Relaxed surfaces of Nb3Se8Br4 (P-1)

Miller indices refer to the conventional cell with roughly a = 6.6 Å, b = 18.2 Å, c = 7.2 Å, alpha = 85.8°, beta = 112.5°, gamma = 91.5°. A slab's termination, or an adsorbate's site, needn't be the most stable one. Unless it was free, the lattice is the bulk crystal's, which may come from another functional.

A (121) slab (32 Br, 24 Nb and 64 Se atoms), relaxed in r2SCAN+rVV10 with the first 60 atoms held:
120
Lattice="11.4271 0 0 0.0209 19.632 0 0 0 31.9388" pbc="T T F"
Se 5.455 19.008 12.193
Br 9.15 5.255 12.631
Nb 3.041 10.461 12.755
Br 0.472 11.409 13.095
Br 5.62 11.326 13.17
Se 1.522 2.265 13.316
Nb 5.911 16.592 13.274
Se 7.361 2.179 13.459
Se 10.636 2.233 13.455
Se 5.06 2.374 13.616
Se 1.939 8.397 13.922
Se 4.223 8.393 13.884
Se 3.981 18.438 13.886
Se 7.872 8.388 14.045
Se 10.156 8.384 14.007
Se 8.135 17.975 14.043
Se 7.036 14.407 14.313
Se 1.459 14.548 14.474
Se 4.735 14.602 14.47
Se 10.573 14.516 14.614
Nb 6.185 0.189 14.655
Br 0.196 5.372 14.834
Br 6.475 5.455 14.759
Nb 9.054 6.32 15.174
Br 2.945 11.525 15.298
Br 9.222 11.587 15.262
Nb 0.369 12.449 15.658
Se 6.661 17.404 15.736
Se 0.065 17.583 15.736
Nb 6.337 2.907 15.813
Br 3.76 3.83 16.173
Br 8.911 3.769 16.209
Nb 9.078 9.035 16.297
Br 6.51 9.983 16.637
Br 0.23 9.9 16.712
Nb 0.521 15.166 16.817
Se 7.559 0.839 16.858
Se 1.971 0.753 17.002
Se 5.247 0.807 16.997
Se 11.097 0.949 17.158
Se 10.26 6.967 17.426
Se 10.019 17.013 17.428
Se 4.766 6.958 17.549
Se 7.977 6.972 17.464
Se 2.482 6.962 17.588
Se 2.745 16.549 17.585
Se 1.646 12.981 17.855
Se 7.496 13.122 18.016
Se 10.772 13.176 18.012
Se 5.183 13.09 18.156
Nb 0.816 18.395 18.197
Br 1.085 4.029 18.302
Br 6.233 3.947 18.376
Nb 3.664 4.894 18.716
Br 8.983 10.1 18.84
Br 3.832 10.161 18.804
Nb 6.406 11.023 19.2
Se 1.271 15.979 19.278
Nb 0.947 1.481 19.356
Br 3.521 2.343 19.751
Se 9.984 17.311 7.544
Se 0.884 17.375 7.452
Br 1.741 13.933 7.943
Br 9.346 13.842 8.014
Nb 11.225 15.32 8.634
Se 10.831 0.748 8.684
Nb 11.299 17.984 9.787
Se 1.367 3.572 9.953
Se 10.493 3.788 10.056
Se 9.323 0.203 10.348
Se 1.881 9.842 10.474
Se 4.174 9.792 10.491
Br 4.962 6.562 10.58
Se 2.069 19.358 10.599
Se 1.01 15.776 10.855
Se 6.796 15.963 10.895
Se 10.11 15.952 10.939
Br 0.552 6.856 11.046
Nb 0.135 1.594 11.127
Se 4.483 15.963 11.099
Br 7.791 12.798 11.175
Nb 2.987 7.768 11.645
Br 3.275 12.978 11.58
Nb 5.721 13.9 12.141
Nb 0.305 4.322 12.269
Se 0.557 18.811 12.258
Br 2.839 5.193 12.732
Se 6.1 16.161 19.289
Br 9.821 2.418 19.689
Nb 3.714 7.583 19.824
Br 6.155 8.503 20.398
Nb 6.587 13.73 20.359
Se 2.176 19.047 20.41
Se 7.925 18.969 20.455
Se 11.287 19.021 20.532
Br 1.63 8.703 20.791
Se 5.632 19.131 20.873
Se 4.885 5.519 20.969
Se 8.452 5.463 21.011
Se 2.597 5.55 21.022
Se 4.67 15.552 20.998
Se 8.843 15.111 21.072
Se 10.747 5.626 21.182
Se 7.67 11.523 21.403
Se 5.374 11.751 21.538
Br 7.142 2.526 21.719
Nb 6.903 16.941 21.732
Br 0.81 2.545 21.936
Nb 9.645 3.45 22.228
Se 7.403 14.536 22.788
Nb 7.162 19.626 22.909
Br 9.577 0.899 23.362
Nb 9.388 6.094 23.351
Br 7.277 7.297 23.861
Se 8.329 17.563 23.927
Br 11.04 7.781 24.087
Se 6.018 17.553 24.099
Br 5.625 1.275 24.476
Se 8.437 3.991 24.512
Se 10.741 4.187 24.512

A (1-21) slab (32 Br, 24 Nb and 64 Se atoms), relaxed in r2SCAN+rVV10 with the first 59 atoms held:
120
Lattice="11.4271 0 0 1.3155 19.8691 0 0 0 31.6991" pbc="T T F"
Se 6.081 3.879 12.03
Br 10.516 17.68 12.474
Nb 4.312 12.398 12.668
Br 1.733 11.496 12.995
Br 6.88 11.492 13.106
Nb 6.832 6.203 13.176
Se 1.625 0.637 13.298
Se 7.475 0.852 13.31
Se 10.751 0.886 13.268
Se 5.163 0.929 13.431
Se 4.608 4.686 13.624
Se 3.234 14.489 13.809
Se 5.518 14.458 13.785
Se 11.45 14.539 13.878
Se 9.167 14.57 13.903
Se 8.761 4.473 14.064
Se 8.206 8.23 14.257
Se 2.618 8.273 14.419
Se 5.894 8.307 14.377
Se 11.744 8.521 14.39
Nb 6.537 2.955 14.511
Br 7.804 17.536 14.582
Br 1.525 17.532 14.693
Nb 10.373 16.629 15.02
Br 10.445 11.365 15.145
Br 4.168 11.348 15.213
Se 0.691 5.405 15.53
Nb 6.385 0.224 15.637
Nb 1.594 10.461 15.551
Se 7.288 5.28 15.657
Br 5.126 19.206 15.974
Br 10.277 19.189 16.043
Nb 10.349 13.925 16.168
Br 7.77 13.023 16.494
Br 1.49 13.018 16.606
Nb 1.442 7.73 16.676
Se 7.662 2.164 16.798
Se 2.085 2.378 16.81
Se 5.361 2.413 16.768
Se 11.2 2.455 16.93
Se 10.645 6.212 17.123
Se 9.271 16.015 17.309
Se 11.555 15.985 17.285
Se 3.777 16.096 17.402
Se 6.061 16.066 17.378
Se 3.371 5.999 17.564
Se 2.817 9.757 17.757
Se 8.655 9.799 17.919
Se 11.931 9.834 17.877
Se 6.354 10.048 17.89
Nb 1.147 4.482 18.011
Br 2.414 19.063 18.082
Br 7.562 19.058 18.193
Nb 4.983 18.156 18.519
Br 5.055 12.892 18.644
Br 10.206 12.874 18.713
Nb 0.995 1.75 19.137
Nb 7.631 11.988 19.051
Se 1.898 6.806 19.157
Se 1.953 5.166 7.461
Se 11.102 5.657 7.502
Br 3.414 8.382 7.994
Br 11.123 9.207 8.033
Se 11.405 2.448 8.593
Nb 1.236 7.376 8.644
Nb 0.779 4.73 9.763
Se 2.815 19.254 9.844
Se 11.928 19.273 9.914
Se 9.943 3.214 10.211
Se 3.181 13.016 10.37
Se 5.475 13.03 10.411
Br 6.259 16.267 10.414
Se 2.675 2.997 10.657
Se 5.731 6.997 10.838
Se 2.278 6.663 10.893
Se 8.033 6.722 10.932
Se 11.386 6.961 10.9
Br 1.884 16.035 10.914
Nb 0.478 1.46 11.036
Br 9.01 9.969 11.046
Br 4.502 9.862 11.518
Nb 4.302 15.083 11.532
Nb 6.958 8.906 12.068
Nb 1.676 18.579 12.134
Se 1.181 3.775 12.241
Br 4.206 17.659 12.62
Se 6.76 6.934 19.024
Br 9.868 0.849 19.444
Br 3.564 0.848 19.564
Nb 4.988 15.476 19.652
Se 8.106 3.932 20.222
Nb 7.505 9.266 20.175
Br 7.42 14.523 20.239
Se 2.269 3.685 20.305
Se 11.393 3.932 20.268
Se 5.792 4.005 20.535
Se 5.309 7.736 20.632
Br 2.891 14.393 20.632
Se 3.89 17.535 20.822
Se 6.179 17.533 20.788
Se 9.734 17.684 20.775
Se 9.49 7.571 21.023
Se 12.026 17.495 20.961
Se 8.817 11.33 21.27
Br 7.141 0.803 21.436
Se 6.505 11.352 21.353
Nb 7.268 6.041 21.495
Br 0.811 0.683 21.716
Nb 10.946 19.693 21.98
Nb 7.195 3.335 22.626
Se 8.022 8.352 22.632
Br 9.607 2.365 23.111
Nb 10.653 17.06 23.125
Br 8.539 15.866 23.639
Se 6.095 5.491 23.747
Se 8.395 5.257 23.824
Br 12.297 15.381 23.893
Br 5.587 2.127 24.153
Se 9.694 19.183 24.247
Se 11.996 18.969 24.289
